Relaxed point defects in Ge2SiN4 (R-3)

Each is one defect in a periodic cell, named by the atoms that it adds and removes. Nearby atoms may have rearranged, and its site needn't be the most stable one. Unless it was free, the lattice is the bulk crystal's, which may come from another functional.

N in place of one Ge atom (Ge23N49Si12, charge -7), loosely relaxed in r2SCAN:
84
Lattice="6.8386 3.9483 -6.0376 -6.8386 3.9483 -6.0376 0 7.8965 6.0376" pbc="T T T"
N -2.246 6.468 -9.838
N 2.323 6.716 -9.818
Ge -1.699 5.603 -8.317
Ge 2.772 7.675 -8.316
Ge -1.898 8.364 -6.878
Ge 1.141 5.364 -6.817
Ge 1.247 10.01 -6.815
Ge 1.003 12.921 -6.764
N -2.032 6.448 -6.727
N 2.271 6.842 -6.726
N 0.032 11.324 -6.47
N -0.247 8.902 -6.248
Si -1.029 10.4 -5.45
Ge -4.122 3.68 -5.361
N 4.471 7.865 -5.366
N -2.283 4.024 -5.284
N 0.112 5.324 -5.291
Si -1.598 5.605 -5.315
Si 2.767 7.706 -5.287
N -2.506 9.284 -5.297
N 2.256 9.34 -5.289
Ge -1.609 13.507 -5.313
N 4.531 4.949 -5.203
N -4.819 5.369 -5.238
Ge 5.657 6.442 -5.181
N -2.204 11.794 -5.247
N 0.221 13.661 -5.166
N 2.3 3.922 -3.887
N -1.991 6.493 -3.903
N 6.807 6.743 -3.91
N 2.214 6.894 -3.881
Ge -2.786 8.202 -3.871
Ge 1.199 5.372 -3.785
Si -5.303 6.263 -3.821
N -4.55 7.819 -3.752
Ge 1.556 10.185 -3.816
N -0.257 10.421 -3.84
N 2.166 11.942 -3.812
Si 1.152 13.342 -3.794
N -0.243 2.46 -3.697
Si 4.022 4.165 -3.727
N 4.776 10.476 -3.734
N -4.614 10.756 -3.709
N 4.511 5.007 -2.438
N -4.85 5.369 -2.393
N 0.183 13.358 -2.357
Si -1.218 2.508 -2.259
N -2.229 3.916 -2.305
Ge -1.577 5.649 -2.311
Ge 2.868 7.664 -2.288
N 4.562 8.035 -2.328
Si 5.213 9.527 -2.301
Ge -1.194 10.413 -2.302
Si -4.14 11.545 -2.253
N 0.237 5.42 -2.23
N -2.193 8.886 -2.236
N 1.919 9.332 -2.22
N -2.404 11.802 -2.238
N 4.791 10.424 -0.855
N -0.329 2.344 -0.839
N 2.18 3.993 -0.781
Si 1.216 5.333 -0.775
N -2.043 6.552 -0.793
N 2.154 6.789 -0.81
N -4.412 7.822 -0.837
Si -2.791 8.115 -0.818
Si 1.574 10.159 -0.779
N -0.137 10.469 -0.763
N -4.601 10.706 -0.845
N 2.232 11.772 -0.805
Ge 4.058 12.09 -0.759
Ge 1.545 2.352 -0.747
N 0.193 5.487 0.636
N -2.254 8.963 0.624
N 2.017 9.272 0.643
Ge -1.651 5.608 0.746
Ge 2.851 7.512 0.735
Ge -1.177 10.459 0.749
Ge 1.093 5.266 2.244
Ge -2.845 8.188 2.199
Ge 1.621 10.119 2.24
N 0.103 5.58 3.741
N -2.329 9.079 3.737
N 2.071 9.222 3.782

N in place of one Ge atom (Ge23N49Si12, charge -2, atomic moments summing to 0.7 μB), loosely relaxed in r2SCAN:
84
Lattice="6.8386 3.9483 -6.0376 -6.8386 3.9483 -6.0376 0 7.8965 6.0376" pbc="T T T"
N -2.09 6.599 -9.844
N 2.254 6.717 -9.83
Ge -1.123 10.533 -8.481
Ge -1.656 5.619 -8.321
Ge 2.813 7.593 -8.308
Ge 1.585 10.187 -6.865
Ge 1.133 5.297 -6.826
Ge -2.766 8.182 -6.802
N -0.229 10.446 -6.761
N -2.004 6.475 -6.72
N 2.153 6.838 -6.75
Ge -4.071 3.732 -5.291
N -2.252 4.01 -5.3
N 0.127 5.315 -5.291
Si -1.575 5.588 -5.296
Si 2.627 7.64 -5.31
N 4.367 7.653 -5.296
N -2.148 9.058 -5.307
N 2.111 9.271 -5.322
Si -1.156 10.458 -5.331
N -2.235 11.805 -5.282
Ge -1.598 13.526 -5.304
N -4.818 5.393 -5.191
N 0.241 13.326 -5.219
N 4.387 5.248 -5.132
N 4.881 6.485 -4.697
N -0.233 10.383 -3.869
N 2.35 3.952 -3.766
Ge 1.159 5.352 -3.761
Si -5.134 6.287 -3.753
N -1.924 6.432 -3.848
N 2.138 6.911 -3.837
N -4.357 7.825 -3.844
Ge -2.607 8.146 -3.786
Ge 1.592 10.176 -3.793
N 2.233 11.893 -3.808
Si 1.186 13.261 -3.793
N -0.2 2.472 -3.733
Si 4.039 4.229 -3.741
N 4.743 10.351 -3.728
N -4.596 10.69 -3.686
N -6.6 7.042 -3.505
N -4.73 5.344 -2.354
N 0.194 13.259 -2.377
N -2.211 3.853 -2.296
N 4.621 5.041 -2.35
Ge -1.582 5.563 -2.256
Ge 2.767 7.668 -2.263
Ge -1.146 10.424 -2.271
Si -4.074 11.572 -2.3
N -2.349 11.81 -2.292
Si -1.121 2.497 -2.245
N 0.247 5.409 -2.174
N 4.569 8.026 -2.249
N -2.107 8.85 -2.161
N 2.001 9.346 -2.197
Si 5.242 9.615 -2.243
N -0.25 2.389 -0.868
N 2.252 3.983 -0.768
N 2.26 6.713 -0.763
N -4.467 7.914 -0.805
Si -2.744 8.066 -0.761
Ge -5.641 9.348 -0.759
Si 1.633 10.193 -0.75
N -0.079 10.484 -0.763
N 4.814 10.494 -0.804
N -4.535 10.812 -0.826
N 2.304 11.783 -0.757
Ge 1.492 2.262 -0.745
Si 1.194 5.336 -0.741
N -2.166 6.418 -0.72
Ge 4.111 12.226 -0.749
N -2.228 8.922 0.645
N 0.213 5.408 0.673
N 2.072 9.309 0.668
Ge -1.146 10.435 0.743
Ge -1.626 5.425 0.775
Ge 2.767 7.566 0.798
Ge -2.772 8.134 2.223
Ge 1.074 5.051 2.294
Ge 1.634 10.141 2.27
N -2.273 9.078 3.711
N 0.114 5.556 3.817
N 2.217 9.264 3.77

N in place of one Ge atom (Ge23N49Si12, charge -4, atomic moments summing to 0.7 μB), loosely relaxed in r2SCAN:
84
Lattice="6.8386 3.9483 -6.0376 -6.8386 3.9483 -6.0376 0 7.8965 6.0376" pbc="T T T"
N 2.274 6.723 -9.802
N -1.031 7.895 -8.722
N -2.144 8.678 -8.367
Ge -1.577 5.864 -8.314
Ge 2.756 7.665 -8.292
Ge 1.162 5.335 -6.799
Ge 1.548 10.223 -6.8
N 2.246 6.848 -6.707
Ge -2.831 8.164 -6.714
N -2.17 6.434 -6.626
N -0.126 10.667 -6.607
N 4.478 7.9 -5.353
Ge -4.069 3.71 -5.289
N 0.111 5.392 -5.28
Si -1.61 5.61 -5.258
Si 2.783 7.688 -5.277
N -2.17 9.058 -5.258
N 2.15 9.282 -5.278
Si -1.135 10.465 -5.347
N -2.258 11.767 -5.274
Ge -1.627 13.464 -5.328
N -2.258 4.023 -5.213
N 4.599 4.999 -5.203
N -4.834 5.368 -5.193
Ge 5.695 6.522 -5.161
N 0.225 13.447 -5.188
N -2.465 14.246 -3.898
N 2.344 4.002 -3.781
Si 4.093 4.124 -3.827
Ge 1.186 5.422 -3.768
Si -5.264 6.297 -3.787
N -1.967 6.473 -3.817
N 2.257 6.9 -3.848
N -4.454 7.84 -3.751
Ge 1.533 10.174 -3.784
N -0.283 10.416 -3.817
N 2.211 11.903 -3.795
Si 1.178 13.281 -3.774
N -0.2 2.516 -3.665
Ge -2.677 8.189 -3.728
N 4.793 10.456 -3.695
N -4.557 10.738 -3.674
N -4.788 5.412 -2.354
N -2.243 3.904 -2.266
Ge 2.884 7.71 -2.272
N 4.591 7.999 -2.319
Si 5.228 9.499 -2.277
Si -4.048 11.622 -2.265
N 0.226 13.226 -2.345
Si -1.196 2.533 -2.247
N 0.24 5.445 -2.186
Ge -1.595 5.621 -2.244
N 1.893 9.322 -2.19
Ge -1.194 10.552 -2.244
N -2.355 11.959 -2.219
N -2.167 8.971 -2.145
N -0.295 2.464 -0.818
N -2.118 6.56 -0.752
N 2.298 6.717 -0.783
N -4.442 7.944 -0.766
Si -2.756 8.17 -0.752
Ge -5.685 9.303 -0.754
Si 1.567 10.181 -0.759
N 4.821 10.411 -0.847
N -4.541 10.799 -0.825
Ge 1.525 2.274 -0.716
N 2.172 4.009 -0.711
Si 1.18 5.416 -0.749
N -0.124 10.528 -0.723
N 2.279 11.766 -0.739
Ge 4.104 12.089 -0.743
N 0.212 5.558 0.66
N -2.241 8.979 0.686
N 1.959 9.283 0.664
Ge -1.642 5.637 0.778
Ge 2.771 7.589 0.778
Ge -1.143 10.469 0.795
N 0.051 2.974 2.098
Ge 1.109 5.214 2.26
Ge -2.803 8.174 2.254
Ge 1.667 10.181 2.265
N 0.129 5.534 3.779
N -2.275 9.078 3.771
N 2.047 9.247 3.802

N in place of one Ge atom (Ge23N49Si12, charge -6, atomic moments summing to 0.7 μB), loosely relaxed in r2SCAN:
84
Lattice="6.8386 3.9483 -6.0376 -6.8386 3.9483 -6.0376 0 7.8965 6.0376" pbc="T T T"
N -2.213 6.497 -9.834
N 2.313 6.716 -9.819
Ge -1.689 5.614 -8.316
Ge 2.777 7.667 -8.315
Ge -2.209 8.367 -6.883
Ge 1.144 5.348 -6.821
Ge 1.349 10.085 -6.817
Ge 1.033 12.98 -6.787
N -2.029 6.465 -6.723
N 2.258 6.838 -6.731
N -0.386 9.041 -6.455
N 0.038 11.304 -6.445
Ge -4.114 3.681 -5.354
N 4.471 7.866 -5.365
Si -1.07 10.411 -5.438
N -2.278 4.024 -5.29
N 0.111 5.34 -5.296
Si -1.6 5.609 -5.31
Si 2.769 7.688 -5.295
N 2.193 9.303 -5.297
Ge -1.609 13.512 -5.312
N 4.533 4.959 -5.217
N -4.801 5.374 -5.237
Ge 5.665 6.444 -5.187
N -2.499 9.262 -5.238
N -2.214 11.797 -5.243
N 0.229 13.609 -5.176
N 2.291 3.914 -3.91
N -1.973 6.49 -3.885
N 6.799 6.714 -3.897
N 2.211 6.894 -3.883
N -0.265 10.357 -3.852
Ge 1.201 5.369 -3.789
Si -5.308 6.253 -3.816
Ge -2.793 8.18 -3.823
Ge 1.556 10.17 -3.803
N 2.175 11.926 -3.814
Si 1.161 13.324 -3.794
N -0.241 2.456 -3.701
Si 4.007 4.182 -3.749
N -4.558 7.811 -3.733
N 4.774 10.46 -3.735
N -4.617 10.765 -3.706
N 4.401 5.076 -2.457
N -4.824 5.376 -2.385
N 0.185 13.331 -2.362
Si -1.205 2.507 -2.259
N -2.224 3.907 -2.303
Ge -1.561 5.632 -2.298
Ge 2.896 7.639 -2.292
N 4.587 8.021 -2.306
Si 5.217 9.521 -2.298
Ge -1.194 10.413 -2.301
Si -4.132 11.553 -2.255
N 0.257 5.392 -2.218
N -2.205 8.894 -2.213
N 1.937 9.316 -2.219
N -2.398 11.809 -2.241
N 4.802 10.423 -0.854
N -0.295 2.384 -0.842
N 2.264 4.007 -0.761
Si 1.243 5.334 -0.772
N -2.046 6.542 -0.785
N 2.179 6.782 -0.8
N -4.41 7.828 -0.819
Si -2.774 8.111 -0.799
Si 1.579 10.153 -0.787
N -0.133 10.461 -0.767
N -4.603 10.707 -0.845
N 2.238 11.763 -0.814
Ge 4.061 12.086 -0.762
Ge 1.577 2.359 -0.744
N 0.211 5.46 0.632
N -2.257 8.962 0.635
N 2.017 9.276 0.642
Ge -1.632 5.599 0.749
Ge 2.83 7.542 0.742
Ge -1.173 10.457 0.747
Ge 1.106 5.271 2.243
Ge -2.833 8.179 2.21
Ge 1.614 10.119 2.237
N 0.108 5.578 3.735
N -2.313 9.075 3.742
N 2.089 9.235 3.783

N in place of one Ge atom (Ge23N49Si12, charge +2, atomic moments summing to 0.7 μB), loosely relaxed in r2SCAN:
84
Lattice="6.8386 3.9483 -6.0376 -6.8386 3.9483 -6.0376 0 7.8965 6.0376" pbc="T T T"
N -2.1 6.532 -9.806
N 2.266 6.723 -9.811
N -0.23 10.131 -9.454
N -1.988 9.009 -8.369
Ge -1.608 5.593 -8.296
Ge 2.846 7.558 -8.283
N -0.853 9.763 -8.291
N -0.334 10.096 -7.069
Ge 1.704 10.16 -6.857
Ge 1.16 5.342 -6.79
Ge -2.787 8.144 -6.774
N -2.029 6.472 -6.723
N 2.296 6.813 -6.694
N -2.219 11.794 -5.482
Si -1.271 10.364 -5.399
Ge -4.081 3.723 -5.271
N -2.275 4.048 -5.283
N 0.127 5.36 -5.266
Si -1.58 5.617 -5.273
Si 2.76 7.659 -5.267
N -2.318 9.039 -5.275
N 2.074 9.256 -5.315
Ge -1.565 13.523 -5.301
N 4.585 4.965 -5.218
N -4.925 5.382 -5.16
Ge 5.603 6.454 -5.182
N 0.252 13.309 -5.213
N 4.488 7.905 -5.119
N -0.277 10.367 -3.988
Si 4.107 4.173 -3.815
Ge 1.186 5.393 -3.755
N -2.033 6.455 -3.848
N 2.257 6.88 -3.839
N -4.661 7.8 -3.761
Ge -2.827 8.105 -3.755
Ge 1.557 10.197 -3.801
N 2.231 11.899 -3.773
Si 1.194 13.266 -3.774
N -0.193 2.524 -3.673
N 2.417 4.006 -3.684
Si -5.224 6.191 -3.689
N 4.804 10.453 -3.701
N -4.559 10.791 -3.706
N -4.681 5.334 -2.336
Ge -1.589 5.626 -2.262
Ge 2.73 7.705 -2.269
N 4.541 8.017 -2.28
Si 5.249 9.598 -2.268
Ge -1.191 10.402 -2.333
Si -4.062 11.624 -2.269
N -2.354 11.826 -2.345
N 0.225 13.308 -2.343
Si -1.158 2.534 -2.22
N -2.194 3.899 -2.205
N 0.238 5.43 -2.186
N -2.285 8.92 -2.205
N 1.898 9.348 -2.211
N 2.244 4.014 -0.782
Si 1.183 5.385 -0.762
N -2.165 6.528 -0.754
N 2.25 6.739 -0.768
N -4.513 7.923 -0.761
Ge -5.661 9.365 -0.761
Si 1.557 10.201 -0.764
N 4.842 10.429 -0.822
N -0.151 10.469 -0.788
N -4.567 10.838 -0.827
Ge 4.059 12.087 -0.773
Ge 1.577 2.288 -0.724
N -0.254 2.484 -0.728
Si -2.784 8.147 -0.749
N 2.257 11.773 -0.728
N 0.212 5.37 0.672
Ge 2.77 7.644 0.738
N -2.264 8.98 0.67
N 2.048 9.351 0.675
Ge -1.617 5.655 0.765
Ge -1.162 10.474 0.761
Ge 1.143 5.383 2.263
Ge -2.786 8.198 2.257
Ge 1.652 10.201 2.276
N 0.116 5.392 3.777
N -2.249 9.088 3.781
N 2.131 9.279 3.801

Si in place of one N atom (Ge24N47Si13, charge +1), relaxed in r2SCAN:
84
Lattice="6.8386 3.9483 -6.0376 -6.8386 3.9483 -6.0376 0 7.8965 6.0376" pbc="T T T"
N -2.115 6.545 -9.804
N 2.332 6.645 -9.805
N -0.262 10.276 -9.796
N 1.939 9.174 -8.374
Ge -1.613 5.636 -8.291
Ge 2.82 7.549 -8.284
Ge -1.211 10.459 -8.254
Ge 1.167 5.321 -6.816
Ge 1.656 10.175 -6.849
N -2.062 6.429 -6.676
N 2.285 6.785 -6.7
Ge -2.693 8.16 -6.735
N -0.154 10.57 -6.75
Ge -4.022 3.579 -5.307
N -2.242 3.989 -5.268
N 0.16 5.288 -5.29
Si -1.536 5.55 -5.269
Ge 5.571 6.452 -5.286
Si 2.737 7.651 -5.288
N 4.441 7.881 -5.277
N -1.931 9.034 -5.333
N 2.1 9.258 -5.311
Si -1.086 10.514 -5.3
N -2.194 11.819 -5.278
Ge -1.565 13.547 -5.284
N 4.517 4.961 -5.204
N -5.047 5.095 -5.248
N 0.269 13.377 -5.236
Si -4.571 7.844 -4.377
N 2.226 11.889 -3.853
Ge 1.185 5.369 -3.759
Si -5.454 5.895 -3.797
N -1.798 6.407 -3.821
N 2.217 6.881 -3.843
Ge -2.427 8.136 -3.793
Ge 1.61 10.17 -3.783
N -0.198 10.474 -3.841
Si 1.188 13.253 -3.792
N -0.2 2.451 -3.683
N 2.352 3.958 -3.661
Si 4.052 4.177 -3.749
N 4.676 10.405 -3.683
N 0.222 13.322 -2.359
Si -1.177 2.504 -2.265
N -2.21 3.868 -2.261
N 4.518 5.005 -2.293
Ge 2.745 7.658 -2.266
N 4.547 7.978 -2.266
Si 5.175 9.576 -2.256
Ge -1.126 10.474 -2.259
N -2.33 11.851 -2.26
N 2.184 1.441 -2.203
Ge -1.543 5.565 -2.23
N -2.058 8.898 -2.18
N 1.977 9.321 -2.19
Si -4.027 11.663 -2.243
N 0.301 5.345 -2.134
N -4.473 7.925 -0.996
N -4.488 10.739 -0.882
N -0.265 2.504 -0.805
N -2.257 6.482 -0.801
Si -2.756 8.139 -0.814
Ge -5.669 9.323 -0.803
Si 1.601 10.2 -0.765
N 4.761 10.391 -0.811
N 2.266 11.769 -0.814
Ge 4.056 12.077 -0.757
Ge 1.528 2.189 -0.689
Si 1.145 5.453 -0.666
N 2.311 6.711 -0.73
N -0.093 10.486 -0.74
N 2.226 3.989 -0.221
N 0.081 5.67 0.65
N -2.256 8.934 0.645
N 2.076 9.375 0.665
Ge -1.753 5.644 0.756
Ge 2.828 7.697 0.755
Ge -1.133 10.416 0.761
Ge -2.804 8.19 2.247
Ge 1.019 5.654 2.253
N 2.197 7.065 2.347
Ge 1.636 10.168 2.273
N 0.047 5.511 3.784
N -2.231 9.043 3.777

Si in place of one N atom (Ge24N47Si13, charge +3), loosely relaxed in r2SCAN:
84
Lattice="6.8386 3.9483 -6.0376 -6.8386 3.9483 -6.0376 0 7.8965 6.0376" pbc="T T T"
Si 0.233 7.52 -9.864
N -2.128 6.569 -9.821
N 2.096 6.776 -9.808
Ge -1.15 10.488 -8.486
N 0.173 5.597 -8.431
Ge -1.741 5.613 -8.288
Ge 2.855 7.57 -8.233
Ge 1.105 5.391 -6.77
Ge -2.802 8.204 -6.824
Ge 1.622 10.193 -6.844
N -0.209 10.455 -6.826
N -2.118 6.47 -6.711
N 2.241 6.834 -6.69
Si -1.15 10.465 -5.363
Ge -4.013 3.662 -5.343
N -2.243 4.002 -5.26
Si -1.654 5.608 -5.301
Si 2.76 7.674 -5.27
N 4.461 7.892 -5.305
N -2.137 9.052 -5.322
N 2.095 9.265 -5.317
N -2.246 11.787 -5.302
Ge -1.697 13.509 -5.316
N 4.557 4.991 -5.19
N -4.787 5.354 -5.177
N 0.052 5.477 -5.244
Ge 5.655 6.49 -5.118
N 0.21 13.549 -5.141
N -0.226 10.503 -3.887
N 2.304 3.981 -3.774
Si 3.989 4.223 -3.776
Ge 1.158 5.412 -3.76
Si -4.306 6.214 -3.782
N -2.392 6.375 -3.839
N 2.246 6.887 -3.841
N -4.519 7.881 -3.776
Ge -2.725 8.316 -3.778
Ge 1.585 10.127 -3.787
N 2.265 11.844 -3.785
Si 1.193 13.102 -3.761
N -0.214 2.463 -3.652
N 4.81 10.434 -3.691
N -4.573 10.766 -3.701
N 4.574 5.027 -2.369
N -4.712 5.348 -2.364
N -2.196 3.884 -2.267
Ge 2.752 7.669 -2.257
N 4.556 7.99 -2.255
Si 5.222 9.568 -2.264
Ge -1.148 10.454 -2.274
Si -4.086 11.618 -2.282
N -2.375 11.814 -2.265
Si -1.161 2.505 -2.202
N 0.203 5.483 -2.194
Ge -1.617 5.616 -2.227
N -2.162 8.921 -2.173
N 1.978 9.342 -2.183
N -4.607 10.822 -0.852
N 2.239 6.726 -0.755
N -4.496 7.943 -0.759
Ge -5.681 9.342 -0.764
Si 1.588 10.212 -0.752
N 4.802 10.441 -0.842
N 2.213 11.82 -0.765
Ge 1.573 2.291 -0.716
N -0.257 2.432 -0.729
N 2.213 4.015 -0.741
Si 1.159 5.381 -0.75
N -2.165 6.542 -0.743
Si -2.779 8.155 -0.744
N -0.115 10.512 -0.748
Ge 4.034 12.124 -0.742
N 0.187 5.36 0.68
Ge 2.756 7.63 0.749
N -2.3 9.004 0.682
N 2.067 9.354 0.677
Ge -1.652 5.62 0.768
Ge -1.126 10.436 0.786
Ge 1.132 5.349 2.254
Ge -2.743 8.17 2.266
Ge 1.617 10.175 2.274
N 0.097 5.328 3.775
N -2.319 9.114 3.786
N 2.152 9.288 3.797

Si in place of one N atom (Ge24N47Si13, charge +5), loosely relaxed in r2SCAN:
84
Lattice="6.8386 3.9483 -6.0376 -6.8386 3.9483 -6.0376 0 7.8965 6.0376" pbc="T T T"
N -1.763 6.734 -9.812
Si 0.175 6.655 -9.77
N 1.847 7.014 -9.801
Ge -1.07 10.568 -8.49
Ge 2.769 7.646 -8.265
Ge -2.06 5.611 -8.232
Ge 1.093 5.355 -6.806
Ge -2.749 8.275 -6.809
Ge 1.653 10.238 -6.828
N -0.173 10.554 -6.793
N -2.063 6.536 -6.682
N 2.207 6.812 -6.741
N 2.073 9.187 -5.356
Si -1.145 10.511 -5.382
Ge -4.144 3.764 -5.308
N -2.32 4.017 -5.277
N 0.057 5.417 -5.256
Si -1.657 5.607 -5.284
Si 2.781 7.609 -5.312
N 4.472 7.89 -5.337
N -2.051 9.076 -5.285
N 4.628 5.043 -5.221
N -4.779 5.49 -5.201
Ge 5.727 6.545 -5.163
N -2.287 11.788 -5.237
N 0.133 13.349 -5.096
N -0.138 10.682 -3.854
N 2.408 4 -3.783
Si 4.078 4.355 -3.778
Ge 1.176 5.394 -3.771
Si -4.316 6.281 -3.776
N -2.376 6.397 -3.835
N 2.283 6.86 -3.849
N -4.48 7.952 -3.768
Ge -2.682 8.314 -3.77
Ge 1.779 9.969 -3.776
N 2.246 11.753 -3.797
Si 0.678 12.25 -3.78
N -0.176 2.488 -3.659
N 4.752 10.436 -3.707
N 0.082 13.3 -2.451
N 4.663 5.094 -2.35
N 2.413 1.512 -2.258
N -2.249 3.887 -2.309
N -4.703 5.448 -2.343
Si 5.224 9.593 -2.288
Si -4.147 11.603 -2.261
N -2.422 11.752 -2.256
Si -1.168 2.538 -2.229
N 0.208 5.459 -2.209
Ge -1.622 5.611 -2.235
Ge 2.791 7.607 -2.243
N 4.571 8.011 -2.227
N -2.11 8.919 -2.171
Ge -1.145 10.449 -2.198
N 1.959 9.259 -2.141
N 4.83 10.501 -0.873
N -0.212 2.472 -0.79
N 2.268 4.086 -0.765
Si 1.15 5.393 -0.753
N -2.154 6.551 -0.75
Ge -5.683 9.333 -0.751
N -4.769 10.916 -0.82
N 2.233 11.818 -0.799
Ge 4.043 12.185 -0.762
Ge 1.622 2.383 -0.734
N 2.225 6.736 -0.73
N -4.463 7.981 -0.73
Si -2.744 8.165 -0.733
Si 1.617 10.215 -0.744
N -0.092 10.516 -0.709
Ge 5.018 9.563 0.642
N 0.178 5.335 0.68
N -2.3 9.027 0.688
N 2.217 9.424 0.688
Ge -1.658 5.629 0.757
Ge 2.71 7.629 0.771
Ge -1.155 10.477 0.807
Ge 1.116 5.355 2.256
Ge -2.781 8.201 2.255
Ge 1.657 10.227 2.264
N 2.146 6.891 2.353
N 0.09 5.307 3.782
N -2.311 9.132 3.756

Si in place of one N atom (Ge24N47Si13, charge -1), loosely relaxed in r2SCAN:
84
Lattice="6.8386 3.9483 -6.0376 -6.8386 3.9483 -6.0376 0 7.8965 6.0376" pbc="T T T"
N -2.137 6.545 -9.79
Si 1.044 8.653 -8.383
Ge -1.615 5.624 -8.288
Ge 2.908 7.448 -8.273
Ge -1.155 10.53 -8.295
Ge 1.171 5.296 -6.786
Ge -2.779 8.2 -6.808
Ge 1.551 10.146 -6.773
N -2.051 6.485 -6.71
N 2.484 6.581 -6.625
N -0.282 10.666 -6.65
Ge -4.08 3.698 -5.274
N -2.268 4.028 -5.293
N -4.857 5.384 -5.274
N 0.113 5.373 -5.276
Si -1.599 5.61 -5.287
Ge 5.616 6.515 -5.328
Si 2.76 7.635 -5.283
N 4.445 7.915 -5.334
N -2.241 9.073 -5.279
Si -1.236 10.487 -5.256
Ge -1.598 13.534 -5.272
N 4.654 4.949 -5.199
N 2.042 9.205 -5.231
N -2.287 11.835 -5.203
N 0.238 13.383 -5.19
Si -5.344 6.253 -3.861
N 6.653 6.798 -3.855
N -4.365 2.554 -3.848
N 2.371 3.976 -3.79
Si 4.083 4.21 -3.763
Ge 1.189 5.384 -3.773
N -2.028 6.442 -3.847
N 2.28 6.853 -3.83
N -4.58 7.813 -3.792
Ge -2.775 8.128 -3.778
N -0.285 10.395 -3.829
N 2.201 11.822 -3.757
Si 1.207 13.221 -3.785
N -0.19 2.482 -3.715
Ge 1.536 10.119 -3.745
N 4.773 10.429 -3.695
N -4.587 10.756 -3.68
Si -1.139 2.479 -2.284
N -2.144 3.855 -2.289
N 4.551 5.083 -2.347
Ge -1.583 5.595 -2.272
Ge 2.76 7.652 -2.254
N 4.544 8.017 -2.259
Si 5.232 9.587 -2.26
Ge -1.211 10.417 -2.252
Si -4.073 11.601 -2.264
N 0.232 13.282 -2.347
N 0.252 5.453 -2.192
N -2.269 8.908 -2.189
N 1.922 9.278 -2.164
N -2.367 11.838 -2.241
Ge 1.599 2.281 -0.8
N -0.229 2.471 -0.844
N 2.23 4.009 -0.771
Si 1.185 5.38 -0.755
N -2.171 6.504 -0.78
Si -2.8 8.114 -0.761
Si 1.559 10.154 -0.754
N 4.812 10.412 -0.817
N -0.14 10.457 -0.753
N -4.581 10.814 -0.833
N 2.257 11.715 -0.755
N 2.275 6.714 -0.744
N -4.5 7.901 -0.719
Ge -5.669 9.318 -0.743
Ge 4.056 12.095 -0.739
N 0.202 5.454 0.657
N -2.223 8.916 0.656
N 2.008 9.302 0.665
Ge -1.647 5.634 0.76
Ge 2.75 7.617 0.783
Ge -1.177 10.444 0.763
Ge -2.827 8.18 2.243
Ge 1.649 10.183 2.231
Ge 1.126 5.319 2.259
N 2.132 9.26 3.737
N 0.105 5.411 3.785
N -2.215 9.024 3.77

Si in place of one N atom (Ge24N47Si13, charge -3), loosely relaxed in r2SCAN:
84
Lattice="6.8386 3.9483 -6.0376 -6.8386 3.9483 -6.0376 0 7.8965 6.0376" pbc="T T T"
N -2.175 6.595 -9.8
N 2.325 6.683 -9.837
Si 0.369 8.949 -8.778
Ge -1.663 5.649 -8.31
Ge 3.013 7.549 -8.331
Ge -1.192 10.473 -8.207
Ge 1.39 10.049 -6.933
Ge 1.166 5.355 -6.849
N 2.294 6.817 -6.77
Ge -2.876 8.207 -6.798
N -2.014 6.54 -6.739
N -0.345 10.775 -6.515
N 4.439 7.894 -5.404
Ge -4.025 3.677 -5.323
N -2.21 4.025 -5.268
N 0.129 5.314 -5.343
N -4.534 5.442 -5.305
Si -1.565 5.646 -5.324
Si 2.753 7.686 -5.338
N -2.333 9.144 -5.295
N 2.024 9.251 -5.325
Ge -1.625 13.561 -5.269
N 4.51 5.015 -5.199
Si -1.294 10.526 -5.194
N 0.215 13.417 -5.204
Ge 5.785 6.492 -5.135
N -2.345 11.876 -5.132
N -1.764 6.598 -3.925
N 2.2 6.89 -3.9
N 2.282 3.972 -3.819
Si 3.979 4.259 -3.763
Ge 1.115 5.399 -3.779
N -4.529 7.817 -3.815
Ge -2.717 8.16 -3.79
Ge 1.507 10.157 -3.827
N -0.328 10.361 -3.786
N 2.162 11.881 -3.809
Si 1.17 13.287 -3.791
Si -4.836 6.123 -3.727
N 4.774 10.418 -3.712
N -4.647 10.784 -3.698
N -3.757 5.439 -2.547
N 0.181 13.269 -2.377
Si -1.087 2.331 -2.256
N -2.01 3.72 -2.266
N 4.247 5.163 -2.311
Ge -1.792 5.568 -2.325
Ge 2.723 7.647 -2.308
N 4.521 7.999 -2.277
Si 5.221 9.562 -2.281
Si -4.092 11.597 -2.269
N 0.165 5.421 -2.217
N -2.346 8.952 -2.174
N 1.968 9.337 -2.231
Ge -1.23 10.411 -2.211
N -2.383 11.839 -2.203
N -4.632 10.789 -0.85
N -0.217 2.174 -0.831
Ge 1.584 2.25 -0.755
Si 1.109 5.37 -0.798
N -1.986 6.611 -0.754
N 2.158 6.76 -0.775
N -4.538 7.812 -0.783
Si -2.843 8.09 -0.761
Ge -5.694 9.231 -0.758
Si 1.571 10.183 -0.796
N 4.82 10.409 -0.838
N 2.238 11.761 -0.812
N 2.147 3.994 -0.745
N -0.138 10.382 -0.742
Ge 4.051 12.091 -0.723
N 2.052 9.35 0.628
N 0.19 5.385 0.669
Ge -1.661 5.604 0.729
N -2.364 8.984 0.659
Ge 2.701 7.632 0.75
Ge -1.163 10.409 0.782
Ge 1.15 5.29 2.234
Ge -2.852 8.144 2.235
Ge 1.648 10.164 2.229
N -0.186 10.167 2.312
N 0.092 5.325 3.744
N 2.191 9.281 3.745
N -2.293 8.991 3.759
